Relaxed crystal structures

Cu3CrTe2S2 (Cmm2), relaxed in r2SCAN:
{"group": "Cmm2", "cell": {"a": 7.803, "b": 8.114, "c": 5.682}, "sites": [["Cu", "2a", 0, 0, 0], ["Cu", "4c", 0.25, 0.25, 0.4558], ["Cr", "2a", 0, 0, 0.4787], ["Te", "4d", 0.2663, 0, 0.738], ["S", "4e", 0, 0.2206, 0.2518]]}

Mn3Cu4Te (Amm2), relaxed in r2SCAN:
{"group": "Amm2", "cell": {"a": 3.572, "b": 8.051, "c": 8.147}, "sites": [["Mn", "2a", 0, 0, 0], ["Mn", "4d", 0, 0.2341, 0.2481], ["Cu", "2a", 0, 0, 0.4594], ["Cu", "2b", 0.5, 0, 0.2311], ["Cu", "4e", 0.5, 0.2411, 0.5006], ["Te", "2b", 0.5, 0, 0.741]]}

CuFeTeS (P3m1), relaxed in r2SCAN:
{"group": "P3m1", "cell": {"a": 3.87, "c": 6.709}, "sites": [["Fe", "1b", "1/3", "2/3", 0], ["Te", "1b", "1/3", "2/3", 0.3846], ["Cu", "1c", "2/3", "1/3", 0.5637], ["S", "1c", "2/3", "1/3", 0.8995]]}

CuMn2Te2 (P4mm), relaxed in r2SCAN:
{"group": "P4mm", "cell": {"a": 4.257, "c": 6.149}, "sites": [["Mn", "2c", 0.5, 0, 0], ["Te", "1a", 0, 0, 0.2833], ["Te", "1b", 0.5, 0.5, 0.7196], ["Cu", "1b", 0.5, 0.5, 0.2831]]}

Mn3IrCu8Te2 (R-3m), relaxed in r2SCAN:
{"group": "R-3m", "cell": {"a": 5.215, "c": 33.134}, "sites": [["Ir", "3a", 0, 0, 0], ["Mn", "9e", 0.5, 0, 0], ["Cu", "6c", 0, 0, 0.3985], ["Cu", "18h", 0.8388, 0.1612, 0.0647], ["Te", "6c", 0, 0, 0.209]]}

Cu2Cr3TeS4 (P6/mmm), relaxed in r2SCAN:
{"group": "P6/mmm", "cell": {"a": 6.129, "c": 7.349}, "sites": [["Te", "1a", 0, 0, 0], ["Cr", "3f", 0.5, 0, 0], ["S", "4h", "1/3", "2/3", 0.2126], ["Cu", "2d", "1/3", "2/3", 0.5]]}

Cu2Cr3S5 (P6/mmm), relaxed in r2SCAN:
{"group": "P6/mmm", "cell": {"a": 5.877, "c": 7.432}, "sites": [["S", "1a", 0, 0, 0], ["Cr", "3f", 0.5, 0, 0], ["S", "4h", "1/3", "2/3", 0.2155], ["Cu", "2d", "1/3", "2/3", 0.5]]}

CuMnTeS (P3m1), relaxed in r2SCAN:
{"group": "P3m1", "cell": {"a": 3.916, "c": 6.959}, "sites": [["Mn", "1b", "1/3", "2/3", 0], ["Te", "1b", "1/3", "2/3", 0.3979], ["Cu", "1c", "2/3", "1/3", 0.5662], ["S", "1c", "2/3", "1/3", 0.8907]]}

Cu2Mo3TeS4 (P6/mmm), relaxed in r2SCAN:
{"group": "P6/mmm", "cell": {"a": 5.955, "c": 7.711}, "sites": [["Te", "1a", 0, 0, 0], ["Mo", "3f", 0.5, 0, 0], ["S", "4h", "1/3", "2/3", 0.2251], ["Cu", "2d", "1/3", "2/3", 0.5]]}

NaMnCuAsTe (P3m1), relaxed in r2SCAN:
{"group": "P3m1", "cell": {"a": 4.124, "c": 7.661}, "sites": [["Na", "1a", 0, 0, 0], ["As", "1b", "1/3", "2/3", 0.2483], ["Mn", "1c", "2/3", "1/3", 0.3611], ["Cu", "1b", "1/3", "2/3", 0.5637], ["Te", "1c", "2/3", "1/3", 0.7109]]}

YMn2Cu2As2Te2 (P-3m1), relaxed in r2SCAN:
{"group": "P-3m1", "cell": {"a": 4.087, "c": 14.372}, "sites": [["Y", "1a", 0, 0, 0], ["As", "2d", "1/3", "2/3", 0.1198], ["Mn", "2d", "2/3", "1/3", 0.1877], ["Cu", "2d", "1/3", "2/3", 0.2964], ["Te", "2d", "2/3", "1/3", 0.3712]]}
